Relaxed structures from a DFT study of these cases:
- a 2-atom Ag cluster on 4H-SiC(0001), with one H on each top Si atom
- a single Ag adatom on 4H-SiC(0001), with one H on each top Si atom
- a 3-atom Ag cluster on 4H-SiC(0001), with one H on each top Si atom
- a 4-atom Ag cluster on 4H-SiC(0001), with one H on each top Si atom
- a 5-atom Ag cluster on 4H-SiC(0001), with one H on each top Si atom
- a 6-atom Ag cluster on 4H-SiC(0001), with one H on each top Si atom

They can include metastable forms and reference structures, such as a clean host or a free molecule. Learned potentials proposed many of the starting structures, and made any amorphous part.

A slab (Ag6C48H24Si48), relaxed in PBEsol with the first 36 atoms held:
126
Lattice="10.6518 0 0 -5.3259 9.2248 0 0 0 29.3" pbc="T T F"
H 0 0 2
H 5.326 0 2
H 2.663 1.537 2
H 7.989 1.537 2
H 0 3.075 2
H 5.326 3.075 2
H -2.663 4.612 2
H 2.663 4.612 2
H 0 6.15 2
H 5.326 6.15 2
H -2.663 7.687 2
H 2.663 7.687 2
C 0 0 3.098
C 5.326 0 3.098
C 2.663 1.537 3.098
C 7.989 1.537 3.098
C 0 3.075 3.098
C 5.326 3.075 3.098
C -2.663 4.612 3.098
C 2.663 4.612 3.098
C 0 6.15 3.098
C 5.326 6.15 3.098
C -2.663 7.687 3.098
C 2.663 7.687 3.098
Si 3.551 0 3.729
Si 8.876 0 3.729
Si 0.888 1.537 3.729
Si 6.214 1.537 3.729
Si -1.775 3.075 3.729
Si 3.551 3.075 3.729
Si 0.888 4.612 3.729
Si 6.214 4.612 3.729
Si -1.775 6.15 3.729
Si 3.551 6.15 3.729
Si -4.438 7.687 3.729
Si 0.888 7.687 3.729
C 8.876 -0.001 5.617
C 0.888 1.538 5.617
C 6.214 1.537 5.618
C -1.776 3.075 5.618
C 3.551 3.075 5.616
C 0.888 4.613 5.618
C 6.215 4.612 5.617
C -1.775 6.15 5.618
C 3.551 6.15 5.618
C -4.438 7.687 5.618
C 0.888 7.687 5.619
C -1.774 9.224 5.618
Si 0 0 6.245
Si 5.327 -0.001 6.248
Si 2.663 1.537 6.244
Si 7.989 1.537 6.247
Si 0 3.075 6.247
Si 5.326 3.075 6.245
Si -2.662 4.612 6.248
Si 2.664 4.613 6.246
Si 5.327 6.15 6.247
Si 0 6.15 6.25
Si -2.662 7.687 6.248
Si 2.663 7.687 6.248
C -0.001 0.001 8.13
C 5.327 0 8.135
C 2.664 1.537 8.126
C 7.989 1.536 8.133
C 0 3.075 8.132
C 5.326 3.076 8.129
C -2.662 4.612 8.134
C 2.664 4.613 8.131
C 5.327 6.149 8.132
C -0.001 6.151 8.137
C -2.663 7.687 8.135
C 2.664 7.687 8.134
Si 1.774 0.002 8.762
Si -0.887 1.538 8.768
Si 4.438 1.54 8.762
Si 1.777 3.074 8.759
Si 7.1 3.073 8.764
Si -0.887 4.612 8.77
Si 4.439 4.613 8.767
Si -3.55 6.149 8.769
Si 1.776 6.149 8.77
Si -0.888 7.689 8.773
Si 4.441 7.687 8.765
Si 1.777 9.224 8.77
C 1.778 3.073 10.647
C 1.771 0.007 10.652
C 4.435 1.545 10.652
C 9.763 1.536 10.665
C 7.098 3.068 10.655
C -0.887 4.611 10.666
C 4.441 4.613 10.662
C -3.549 6.147 10.668
C 1.776 6.148 10.664
C -0.891 7.694 10.67
C 4.446 7.687 10.657
C 1.778 9.222 10.669
Si 0.001 0 11.279
Si 5.323 0.013 11.272
Si 2.662 1.539 11.273
Si 7.989 1.538 11.284
Si 0.009 3.073 11.271
Si 5.325 3.075 11.278
Si 2.663 4.606 11.27
Si 7.987 4.601 11.27
Si 5.327 6.149 11.283
Si -0.003 6.154 11.293
Si -2.672 7.697 11.271
Si 2.673 7.681 11.271
H 5.319 0.042 12.807
H 2.66 1.543 12.777
H 7.985 1.545 12.788
H 0.053 3.097 12.799
H 5.328 3.069 12.781
H 2.627 4.585 12.793
H 7.984 4.571 12.809
H -0.001 6.152 12.802
H 5.322 6.154 12.787
H -2.695 7.717 12.806
H 2.695 7.658 12.81
H -5.319 9.219 12.782
Ag 0.883 4.42 14.424
Ag 2.089 6.881 14.628
Ag -1.83 4.736 14.677
Ag -2.289 7.414 14.805
Ag 0.089 8.722 14.795
Ag -0.142 6.337 15.971

A slab (Ag6C48H24Si48), relaxed in rev-vdW-DF2 with the first 36 atoms held:
126
Lattice="10.6518 0 0 -5.3259 9.2248 0 0 0 29.3" pbc="T T F"
H 0 0 2
H 5.326 0 2
H 2.663 1.537 2
H 7.989 1.537 2
H 0 3.075 2
H 5.326 3.075 2
H -2.663 4.612 2
H 2.663 4.612 2
H 0 6.15 2
H 5.326 6.15 2
H -2.663 7.687 2
H 2.663 7.687 2
C 0 0 3.098
C 5.326 0 3.098
C 2.663 1.537 3.098
C 7.989 1.537 3.098
C 0 3.075 3.098
C 5.326 3.075 3.098
C -2.663 4.612 3.098
C 2.663 4.612 3.098
C 0 6.15 3.098
C 5.326 6.15 3.098
C -2.663 7.687 3.098
C 2.663 7.687 3.098
Si 3.551 0 3.729
Si 8.876 0 3.729
Si 0.888 1.537 3.729
Si 6.214 1.537 3.729
Si -1.775 3.075 3.729
Si 3.551 3.075 3.729
Si 0.888 4.612 3.729
Si 6.214 4.612 3.729
Si -1.775 6.15 3.729
Si 3.551 6.15 3.729
Si -4.438 7.687 3.729
Si 0.888 7.687 3.729
C 3.551 0 5.624
C 8.876 -0.001 5.624
C 0.888 1.537 5.624
C 6.214 1.537 5.624
C -1.775 3.075 5.624
C 3.551 3.075 5.623
C 0.888 4.612 5.625
C 6.214 4.612 5.624
C -1.775 6.15 5.625
C 3.551 6.15 5.624
C -4.438 7.687 5.624
C 0.888 7.687 5.625
Si 0 0 6.258
Si 5.327 -0.001 6.26
Si 2.663 1.538 6.257
Si 7.989 1.537 6.259
Si 0 3.075 6.26
Si 5.326 3.075 6.258
Si -2.662 4.612 6.26
Si 2.663 4.613 6.259
Si 0 6.15 6.261
Si 5.327 6.15 6.259
Si -2.663 7.687 6.26
Si 2.663 7.687 6.26
C -0.001 0 8.148
C 2.663 1.538 8.146
C 7.989 1.536 8.149
C 0 3.075 8.15
C 5.326 3.075 8.147
C 2.664 4.613 8.149
C 5.327 6.15 8.149
C 5.327 0 8.151
C -2.662 4.612 8.151
C 0 6.15 8.152
C -2.663 7.687 8.151
C 2.664 7.686 8.151
Si 1.774 0.002 8.787
Si 7.103 -0.001 8.791
Si -0.888 1.537 8.79
Si 4.438 1.539 8.787
Si 1.776 3.074 8.787
Si 7.101 3.073 8.789
Si -0.887 4.612 8.793
Si 4.44 4.612 8.79
Si -3.551 6.149 8.79
Si 1.776 6.149 8.792
Si -0.888 7.688 8.792
Si 4.44 7.687 8.789
C 1.773 0.004 10.683
C 4.437 1.541 10.684
C 9.763 1.536 10.689
C 1.776 3.074 10.684
C 7.1 3.071 10.687
C -0.887 4.611 10.694
C 4.441 4.613 10.688
C -3.55 6.148 10.692
C 1.775 6.148 10.693
C -0.889 7.69 10.694
C 4.442 7.686 10.688
C 1.777 9.223 10.693
Si 0.001 0 11.315
Si 5.325 0.006 11.307
Si 2.663 1.538 11.312
Si 7.99 1.537 11.318
Si 0.003 3.072 11.311
Si 5.326 3.075 11.315
Si 2.665 4.609 11.311
Si 7.988 4.607 11.309
Si 5.326 6.149 11.318
Si -0.001 6.152 11.324
Si -2.668 7.692 11.306
Si 2.668 7.684 11.31
H 5.322 0.023 12.824
H 2.663 1.537 12.814
H 7.988 1.541 12.82
H 0.02 3.074 12.82
H 5.326 3.072 12.816
H 2.66 4.598 12.816
H 7.991 4.593 12.828
H -0.002 6.154 12.825
H 5.324 6.151 12.819
H -2.681 7.705 12.823
H 2.676 7.669 12.828
H -5.323 9.223 12.816
Ag 0.879 4.412 14.932
Ag -1.891 4.774 14.989
Ag 2.079 6.94 14.968
Ag -2.389 7.51 15.074
Ag 0.052 8.845 15.069
Ag -0.225 6.456 16.281
